Relaxed surfaces of AgIn2AsS2 (I-4m2)

Miller indices refer to the conventional cell with roughly a = 4.2 Å, c = 17.9 Å. A slab's termination, or an adsorbate's site, needn't be the most stable one. Unless it was free, the lattice is the bulk crystal's, which may come from another functional.

A (100) slab (5 Ag, 5 As, 10 In and 10 S atoms), relaxed in r2SCAN+rVV10:
30
Lattice="4.1516 0 0 0 17.7768 0 0 0 22.7033" pbc="T T F"
S 2.076 10.245 6.779
As 2.076 4.484 6.861
S 2.076 16.307 7.235
In 0 11.332 7.597
In 0 5.746 7.707
Ag 0 17.409 7.962
In 2.076 3.112 9.142
Ag 2.076 9.155 9.093
As 0 13.302 9.231
In 2.076 14.951 9.194
S 0 1.702 9.349
S 0 7.64 9.312
Ag 0 0.038 11.352
As 2.076 4.6 11.352
In 0 6.17 11.352
S 2.076 10.356 11.352
In 0 11.811 11.352
S 2.076 16.237 11.352
S 0 1.702 13.354
S 0 7.64 13.391
As 0 13.302 13.473
In 2.076 14.951 13.51
In 2.076 3.112 13.561
Ag 2.076 9.155 13.61
Ag 0 17.409 14.741
In 0 5.746 14.996
In 0 11.332 15.106
S 2.076 16.307 15.468
As 2.076 4.484 15.842
S 2.076 10.245 15.924

A (100) slab with CO added as an adsorbate (10 Ag, 10 As, 1 C, 20 In, 1 O and 20 S atoms), relaxed in r2SCAN+rVV10 with the first 36 atoms held:
62
Lattice="8.3033 0 0 0 17.7768 0 0 0 22.7033" pbc="T T F"
S 2.076 10.245 5.529
S 6.227 10.245 5.529
As 2.076 4.484 5.611
As 6.227 4.484 5.611
S 2.076 16.307 5.985
S 6.227 16.307 5.985
In 0 11.332 6.347
In 4.152 11.332 6.347
In 0 5.746 6.457
In 4.152 5.746 6.457
Ag 0 17.409 6.712
Ag 4.152 17.409 6.712
Ag 2.076 9.155 7.843
Ag 6.227 9.155 7.843
In 2.076 3.112 7.892
In 6.227 3.112 7.892
In 2.076 14.951 7.944
In 6.227 14.951 7.944
As 0 13.302 7.981
As 4.152 13.302 7.981
S 0 1.702 8.099
S 4.152 1.702 8.099
S 0 7.64 8.062
S 4.152 7.64 8.062
Ag 0 0.038 10.102
Ag 4.152 0.038 10.102
As 2.076 4.6 10.102
As 6.227 4.6 10.102
In 0 6.17 10.102
In 4.152 6.17 10.102
S 2.076 10.356 10.102
S 6.227 10.356 10.102
In 0 11.811 10.102
In 4.152 11.811 10.102
S 2.076 16.237 10.102
S 6.227 16.237 10.102
S 0 1.69 12.11
S 4.152 1.666 12.137
S 4.152 7.636 12.147
S 0 7.655 12.137
As 0 13.337 12.174
As 4.152 13.326 12.205
In 2.082 3.097 12.309
In 6.221 3.097 12.309
In 2.072 14.964 12.259
In 6.231 14.964 12.259
Ag 2.089 9.16 12.377
Ag 6.214 9.16 12.377
Ag 0 17.419 13.501
Ag 4.152 17.37 13.536
In 0 5.748 13.723
In 4.152 5.732 13.738
In 4.152 11.364 13.838
In 0 11.573 14.011
S 2.059 16.267 14.255
S 6.244 16.267 14.255
As 2.069 4.481 14.583
As 6.234 4.481 14.583
S 2.056 10.329 14.668
S 6.247 10.329 14.668
C 0 13.358 15.969
O 0 14.075 16.83

A (100) slab (10 Ag, 10 As, 20 In and 20 S atoms), relaxed in HSE06+D4 with the first 36 atoms held:
60
Lattice="8.3033 0 0 0 17.7768 0 0 0 22.7033" pbc="T T F"
S 2.076 10.245 5.529
S 6.227 10.245 5.529
As 2.076 4.484 5.611
As 6.227 4.484 5.611
S 2.076 16.307 5.985
S 6.227 16.307 5.985
In 0 11.332 6.347
In 4.152 11.332 6.347
In 0 5.746 6.457
In 4.152 5.746 6.457
Ag 0 17.409 6.712
Ag 4.152 17.409 6.712
Ag 2.076 9.155 7.843
Ag 6.227 9.155 7.843
In 2.076 3.112 7.892
In 6.227 3.112 7.892
In 2.076 14.951 7.944
In 6.227 14.951 7.944
As 0 13.302 7.981
As 4.152 13.302 7.981
S 0 1.702 8.099
S 4.152 1.702 8.099
S 0 7.64 8.062
S 4.152 7.64 8.062
Ag 0 0.038 10.102
Ag 4.152 0.038 10.102
As 2.076 4.6 10.102
As 6.227 4.6 10.102
In 0 6.17 10.102
In 4.152 6.17 10.102
S 2.076 10.356 10.102
S 6.227 10.356 10.102
In 0 11.811 10.102
In 4.152 11.811 10.102
S 2.076 16.237 10.102
S 6.227 16.237 10.102
S 0 1.698 12.098
S 4.152 1.698 12.098
S 0 7.602 12.144
S 4.152 7.602 12.144
As 0 13.353 12.171
As 4.152 13.353 12.171
In 2.076 3.083 12.284
In 6.227 3.083 12.284
Ag 2.076 9.077 12.317
Ag 6.227 9.077 12.317
In 2.076 14.992 12.255
In 6.227 14.992 12.255
Ag 0 17.44 13.545
Ag 4.152 17.44 13.545
In 0 5.703 13.722
In 4.152 5.703 13.722
In 0 11.445 13.841
In 4.152 11.445 13.841
S 2.076 16.281 14.232
S 6.227 16.281 14.232
As 2.076 4.449 14.558
As 6.227 4.449 14.558
S 2.076 10.325 14.584
S 6.227 10.325 14.584

A (100) slab with CO added as an adsorbate (10 Ag, 10 As, 1 C, 20 In, 1 O and 20 S atoms), relaxed in HSE06+D4 with the first 36 atoms held:
62
Lattice="8.3033 0 0 0 17.7768 0 0 0 22.7033" pbc="T T F"
S 2.076 10.245 5.529
S 6.227 10.245 5.529
As 2.076 4.484 5.611
As 6.227 4.484 5.611
S 2.076 16.307 5.985
S 6.227 16.307 5.985
In 0 11.332 6.347
In 4.152 11.332 6.347
In 0 5.746 6.457
In 4.152 5.746 6.457
Ag 0 17.409 6.712
Ag 4.152 17.409 6.712
Ag 2.076 9.155 7.843
Ag 6.227 9.155 7.843
In 2.076 3.112 7.892
In 6.227 3.112 7.892
In 2.076 14.951 7.944
In 6.227 14.951 7.944
As 0 13.302 7.981
As 4.152 13.302 7.981
S 0 1.702 8.099
S 4.152 1.702 8.099
S 0 7.64 8.062
S 4.152 7.64 8.062
Ag 0 0.038 10.102
Ag 4.152 0.038 10.102
As 2.076 4.6 10.102
As 6.227 4.6 10.102
In 0 6.17 10.102
In 4.152 6.17 10.102
S 2.076 10.356 10.102
S 6.227 10.356 10.102
In 0 11.811 10.102
In 4.152 11.811 10.102
S 2.076 16.237 10.102
S 6.227 16.237 10.102
S 0 1.681 12.117
S 4.152 1.67 12.129
S 0 7.612 12.143
S 4.152 7.606 12.146
As 0 13.37 12.132
As 4.152 13.368 12.158
In 2.069 14.992 12.244
In 6.234 14.992 12.244
In 2.079 3.071 12.279
In 6.225 3.071 12.279
Ag 2.079 9.088 12.337
Ag 6.224 9.088 12.337
Ag 0 17.432 13.578
Ag 4.152 17.406 13.591
In 0 5.706 13.708
In 4.152 5.701 13.713
In 4.152 11.485 13.852
In 0 11.636 13.979
S 2.066 16.236 14.256
S 6.237 16.236 14.256
As 2.074 4.447 14.55
As 6.23 4.447 14.55
S 2.065 10.396 14.594
S 6.238 10.396 14.594
C 0 13.42 15.939
O 0 14.154 16.778
